Relaxed surfaces of Zr4N3 (C2/m)

Miller indices refer to the conventional cell with roughly a = 10.7 Å, b = 3.2 Å, c = 5.6 Å, beta = 100.8°. A slab's termination, or an adsorbate's site, needn't be the most stable one. Unless it was free, the lattice is the bulk crystal's, which may come from another functional.

A (31-1) slab (15 N and 20 Zr atoms), relaxed in PBEsol:
35
Lattice="6.4505 0 0 3.164 6.4245 0 0 0 24.2751" pbc="T T F"
N 6.457 0.016 7.491
N 3.198 3.205 7.499
N 6.408 3.228 7.479
Zr 1.517 1.686 7.568
Zr 4.885 1.663 7.676
Zr 4.728 4.79 7.659
Zr 8.098 4.752 7.669
Zr 6.413 3.25 9.79
N 4.795 4.825 9.826
Zr 6.417 0.005 9.859
N 4.822 1.61 9.852
Zr 3.236 3.24 9.878
N 8.043 4.833 9.857
Zr 6.434 6.398 9.9
N 3.238 0.017 12.139
N 6.451 0.02 12.136
Zr 4.796 1.601 12.121
N 3.202 3.231 12.138
Zr 4.755 4.886 12.054
Zr 1.649 1.576 12.221
Zr 8.058 4.861 12.154
Zr 3.273 0.033 14.416
Zr 6.42 0.064 14.375
N 1.608 1.637 14.449
N 4.811 1.629 14.418
Zr 3.167 3.222 14.397
N 8.032 4.851 14.423
Zr 6.441 3.212 14.485
Zr 1.675 1.672 16.616
Zr 4.755 1.71 16.606
Zr 7.969 4.799 16.599
Zr 4.886 4.776 16.707
N 3.233 0.021 16.784
N 6.446 3.234 16.796
N 3.205 3.257 16.776

A (101) slab (15 N and 20 Zr atoms), relaxed in PBEsol:
35
Lattice="3.237 0 0 0 12.925 0 0 0 24.156" pbc="T T F"
N 1.619 4.86 7.522
N 1.619 8.078 7.494
N 1.619 11.294 7.451
Zr 0 3.379 7.63
Zr 0 12.754 7.617
Zr 0 6.542 7.671
Zr 0 9.679 7.657
N 0 0.041 9.786
N 0 3.265 9.783
Zr 1.619 4.871 9.816
N 0 6.485 9.821
Zr 1.619 11.41 9.82
Zr 1.619 1.654 9.85
Zr 1.619 8.017 9.859
Zr 0 0.02 12
N 1.619 1.62 12.064
Zr 0 3.182 12.064
Zr 0 6.588 12.092
N 1.619 8.15 12.092
N 1.619 11.348 12.078
Zr 0 9.75 12.156
Zr 1.619 1.753 14.297
N 0 3.285 14.335
Zr 1.619 4.899 14.34
Zr 1.619 8.116 14.305
Zr 1.619 11.285 14.336
N 0 6.505 14.373
N 0 9.729 14.37
Zr 0 0.091 16.499
Zr 0 3.228 16.485
Zr 0 6.391 16.526
Zr 0 9.941 16.539
N 1.619 4.91 16.634
N 1.619 1.692 16.662
N 1.619 11.401 16.705

A (001) slab (9 N and 12 Zr atoms), relaxed in PBEsol:
21
Lattice="3.237 0 0 1.6185 5.3385 0 0 0 30.0079" pbc="T T F"
Zr 3.237 1.996 7.64
N 1.619 3.366 8.155
Zr 3.237 4.782 8.861
N 3.237 0.977 9.503
Zr 1.619 2.429 10.239
N 3.237 3.899 10.876
Zr 1.619 5.307 11.525
Zr 3.237 3.087 12.989
N 1.619 4.48 13.647
Zr 1.619 0.582 14.361
N 3.237 2.054 15.004
Zr 1.619 3.525 15.647
N 3.237 4.966 16.361
Zr 3.237 1.021 17.019
Zr 3.237 4.139 18.482
N 3.237 0.209 19.132
Zr 1.619 1.678 19.769
N 3.237 3.131 20.505
Zr 1.619 4.664 21.146
N 1.619 0.741 21.853
Zr 3.237 2.111 22.368

A (201) slab (12 N and 16 Zr atoms), relaxed in PBEsol:
28
Lattice="3.237 0 0 1.6185 8.402 0 0 0 28.0152" pbc="T T F"
Zr 3.237 0.42 7.655
N 3.237 7.392 7.854
Zr 1.619 5.943 8.497
N 3.237 4.375 8.751
Zr 1.619 2.939 9.207
N 3.237 1.298 9.609
Zr 3.237 8.2 10.092
Zr 3.237 4.898 11.027
N 1.619 3.4 11.373
Zr 3.237 1.859 11.758
N 1.619 0.324 12.28
Zr 1.619 7.19 12.746
N 3.237 5.624 13.141
Zr 1.619 4.124 13.553
Zr 1.619 0.859 14.462
N 1.619 7.761 14.874
Zr 3.237 6.196 15.269
N 1.619 4.66 15.735
Zr 3.237 3.125 16.257
N 1.619 1.584 16.643
Zr 3.237 0.086 16.989
Zr 1.619 5.186 17.923
N 3.237 3.685 18.407
Zr 1.619 2.044 18.808
N 3.237 0.609 19.265
Zr 3.237 7.443 19.518
N 1.619 5.994 20.162
Zr 3.237 4.564 20.361

A (203) slab (21 N and 28 Zr atoms), relaxed in PBEsol:
49
Lattice="3.237 0 0 1.6185 17.9029 0 0 0 26.0189" pbc="T T F"
Zr 1.619 10.887 7.672
N 3.237 12.344 7.711
Zr 1.619 13.963 8.073
N 3.237 15.5 8.067
N 1.619 0.771 8.405
Zr 1.619 17.05 8.415
Zr 3.237 2.19 8.757
Zr 3.237 5.641 9.2
N 1.619 7.132 9.309
Zr 3.237 8.715 9.552
N 1.619 10.387 9.746
Zr 3.237 12.004 10.002
N 1.619 13.613 10.197
Zr 3.237 15.137 10.411
Zr 1.619 0.576 10.774
N 3.237 2.122 10.929
Zr 1.619 3.699 11.202
N 3.237 5.301 11.324
Zr 1.619 6.898 11.579
N 3.237 8.48 11.751
Zr 1.619 10.011 11.962
Zr 1.619 13.427 12.442
N 3.237 14.975 12.63
Zr 1.619 16.551 12.893
N 1.619 0.233 13.009
Zr 3.237 1.818 13.126
N 1.619 3.394 13.389
Zr 3.237 4.942 13.577
Zr 3.237 8.358 14.057
N 1.619 9.889 14.268
Zr 3.237 11.471 14.44
N 1.619 13.068 14.695
Zr 3.237 14.67 14.817
N 1.619 16.247 15.09
Zr 3.237 17.793 15.245
Zr 1.619 3.232 15.608
N 3.237 4.756 15.822
Zr 1.619 6.365 16.017
N 3.237 7.982 16.273
Zr 1.619 9.654 16.467
N 3.237 11.237 16.71
Zr 1.619 12.728 16.819
Zr 1.619 16.179 17.262
Zr 3.237 1.319 17.604
N 3.237 17.597 17.614
Zr 3.237 4.406 17.946
N 1.619 2.869 17.952
N 1.619 6.025 18.308
Zr 3.237 7.482 18.347

A (51-2) slab (21 N and 28 Zr atoms), relaxed in PBEsol:
49
Lattice="7.1614 0 0 -2.1183 8.2798 0 0 0 25.765" pbc="T T F"
Zr 5.113 7.392 7.648
N -0.057 6.725 7.732
N 4.33 5.485 8.021
Zr 2.06 6.137 8.037
Zr -0.679 4.794 8.328
N 1.46 4.119 8.449
Zr 3.544 3.542 8.793
Zr 0.837 2.109 9.196
N 2.905 1.45 9.251
Zr 4.981 0.685 9.514
N 0 0.029 9.598
Zr 0.076 7.671 9.738
N 2.18 6.893 10.083
Zr 4.29 6.232 10.291
Zr 1.478 4.791 10.732
N 3.593 4.112 10.895
Zr 5.743 3.366 11.166
N 0.74 2.707 11.307
Zr 2.916 2.054 11.45
N 5.041 1.316 11.68
Zr -0.021 0.639 11.822
Zr 2.222 7.509 12.278
N 4.326 6.829 12.468
Zr -0.707 6.094 12.769
N 1.463 5.436 12.883
Zr 3.634 4.778 12.996
N 5.762 4.044 13.297
Zr 0.705 3.363 13.487
Zr 5.065 1.954 13.943
N 0.003 1.277 14.085
Zr 2.128 0.539 14.315
N 2.186 8.166 14.458
Zr 4.345 7.506 14.599
N -0.667 6.761 14.87
Zr 1.448 6.081 15.033
Zr 5.798 4.64 15.474
N 0.746 3.979 15.682
Zr 2.85 3.202 16.027
N 5.045 2.564 16.167
Zr 0.064 1.908 16.251
N 2.14 1.143 16.514
Zr 4.208 0.484 16.569
Zr -0.618 7.331 16.972
N 1.466 6.754 17.316
Zr 3.605 6.078 17.437
Zr 0.867 4.736 17.728
N 5.758 5.387 17.744
N 2.983 4.148 18.033
Zr 4.974 3.48 18.117

A (310) slab (15 N and 20 Zr atoms), relaxed in PBEsol:
35
Lattice="5.5794 0 0 -0.9825 7.1491 0 0 0 26.3862" pbc="T T F"
Zr 2.103 6.592 7.577
N 2.954 4.728 7.86
Zr 3.713 2.683 8.266
N 4.621 0.544 8.385
Zr 4.622 5.616 8.858
N -0.09 3.546 9.024
Zr 0.783 1.575 9.326
Zr 1.811 4.508 9.788
N 2.74 2.48 10.18
Zr 3.702 0.398 10.533
N 3.639 5.489 10.828
Zr 4.522 3.434 11.139
N -0.071 1.388 11.395
Zr -0.161 6.527 11.779
Zr 1.829 2.291 12.199
N 2.726 0.277 12.583
Zr 2.718 5.375 12.906
N 3.614 3.306 13.193
Zr 4.511 1.236 13.48
N 4.503 6.335 13.803
Zr -0.179 4.32 14.188
Zr 1.811 0.084 14.608
N 1.721 5.224 14.991
Zr 2.707 3.178 15.247
N 3.59 1.123 15.558
Zr 3.527 6.213 15.853
N 4.489 4.131 16.206
Zr -0.162 2.104 16.598
Zr 0.866 5.036 17.06
N 1.74 3.065 17.363
Zr 2.607 0.996 17.528
N 2.608 6.068 18.001
Zr 3.516 3.929 18.12
N 4.275 1.884 18.526
Zr 5.126 0.02 18.81

A (20-3) slab (18 N and 24 Zr atoms), relaxed in PBEsol:
42
Lattice="3.237 0 0 1.6185 15.9604 0 0 0 27.2562" pbc="T T F"
Zr 1.619 6.511 7.623
Zr 3.237 3.757 8.14
N 3.237 7.669 8.565
N 1.619 4.953 9.054
Zr 3.237 11.614 9.469
N 3.237 2.315 9.604
Zr 1.619 8.783 9.698
Zr 3.237 6.096 10.206
N 1.619 12.734 10.406
Zr 1.619 3.352 10.646
N 3.237 9.999 10.844
Zr 3.237 0.793 11.117
N 1.619 7.28 11.298
Zr 3.237 13.831 11.57
Zr 1.619 11.119 12.044
N 1.619 1.794 12.286
Zr 3.237 8.362 12.397
N 1.619 15.026 12.67
Zr 1.619 5.772 13.021
N 3.237 12.297 13.138
Zr 3.237 2.95 13.472
Zr 1.619 0.223 13.784
N 3.237 6.837 14.119
Zr 1.619 13.362 14.235
N 1.619 4.108 14.586
Zr 3.237 10.772 14.859
N 3.237 1.379 14.971
Zr 1.619 8.014 15.212
Zr 3.237 5.302 15.686
N 1.619 11.853 15.958
Zr 1.619 2.381 16.139
N 3.237 9.135 16.413
Zr 1.619 15.781 16.61
N 1.619 6.399 16.85
Zr 3.237 13.038 17.05
Zr 1.619 10.351 17.559
N 1.619 0.858 17.652
Zr 3.237 7.52 17.787
N 1.619 14.181 18.203
N 3.237 11.464 18.691
Zr 3.237 15.377 19.116
Zr 1.619 12.622 19.633

A (31-2) slab (18 N and 24 Zr atoms), relaxed in PBEsol:
42
Lattice="7.1614 0 0 2.1168 6.8989 0 0 0 25.8968" pbc="T T F"
Zr 7.982 4.137 7.578
N 0.896 2.061 7.752
N 2.867 4.416 8.076
Zr 2.884 6.787 8.054
Zr 2.868 2.152 8.541
N 4.957 6.789 8.587
Zr 4.947 4.64 8.772
Zr 7.045 6.737 9.397
N 7.117 4.524 9.532
Zr 7.157 2.295 9.843
N 7.14 0.03 10.038
Zr 2.095 4.653 10.297
N 2.133 2.354 10.556
Zr 2.163 0.109 10.771
Zr 4.273 2.37 11.341
N 4.296 0.139 11.533
Zr 6.466 4.765 11.741
N 6.418 2.514 12.008
Zr 6.396 0.244 12.181
N 8.561 4.86 12.456
Zr 1.44 2.639 12.628
Zr 3.527 4.869 13.268
N 3.567 2.648 13.44
Zr 3.615 0.365 13.715
N 5.71 4.994 13.889
Zr 5.662 2.743 14.156
N 5.715 0.47 14.363
Zr 7.855 5.138 14.556
Zr 0.687 0.501 15.126
N 2.834 5.155 15.341
Zr 2.872 2.856 15.599
N 2.871 0.579 15.859
Zr 4.971 5.213 16.054
N 5.011 2.984 16.364
Zr 5.083 0.772 16.5
Zr 7.181 2.868 17.125
N 7.171 0.719 17.31
Zr 2.099 5.356 17.356
Zr 2.082 0.721 17.843
N 2.099 3.092 17.821
N 4.071 5.447 18.144
Zr 4.146 3.371 18.319

A (31-3) slab (21 N and 28 Zr atoms), relaxed in PBEsol:
49
Lattice="7.2163 0 0 0.0774 8.4992 0 0 0 26.4611" pbc="T T F"
Zr 6.489 1.662 7.674
N 4.475 1.104 7.965
Zr 2.362 0.627 8.346
N 0.143 8.45 8.522
Zr 1.377 3.574 9.083
Zr 5.193 7.908 9.131
N 3.03 7.297 9.316
N 6.554 2.958 9.361
Zr 0.957 6.754 9.639
Zr 4.432 2.415 9.79
N 2.212 1.84 10.128
Zr 0.061 1.159 10.57
Zr 3.566 5.525 10.57
N 5.07 0.62 10.918
N 1.448 4.888 10.871
Zr 2.941 0.007 11.288
Zr 6.535 4.216 11.252
N 4.379 3.687 11.679
Zr 2.196 3.105 12.006
Zr 5.78 7.307 12.157
N 0.028 2.47 12.425
N 3.65 6.684 12.491
Zr 5.13 1.815 12.771
Zr 1.485 6.054 12.872
N 6.534 5.488 13.231
Zr 4.367 4.923 13.589
Zr 0.644 0.662 13.69
N 5.747 0.007 14.036
N 2.202 4.293 13.97
Zr 0.072 3.669 14.304
Zr 3.656 7.871 14.455
N 1.473 7.29 14.782
Zr 2.834 2.471 15.173
Zr 6.533 6.761 15.21
N 0.705 1.857 15.543
N 4.403 6.089 15.591
Zr 5.713 1.319 15.891
Zr 2.286 5.451 15.891
N 3.563 0.637 16.333
Zr 1.342 0.063 16.672
Zr 4.894 4.223 16.822
N 2.822 3.68 17.145
N 6.514 8.019 17.1
Zr 0.659 3.069 17.33
Zr 4.475 7.403 17.378
N 5.709 2.527 17.939
Zr 3.413 1.851 18.116
N 1.3 1.374 18.496
Zr 6.502 0.815 18.787
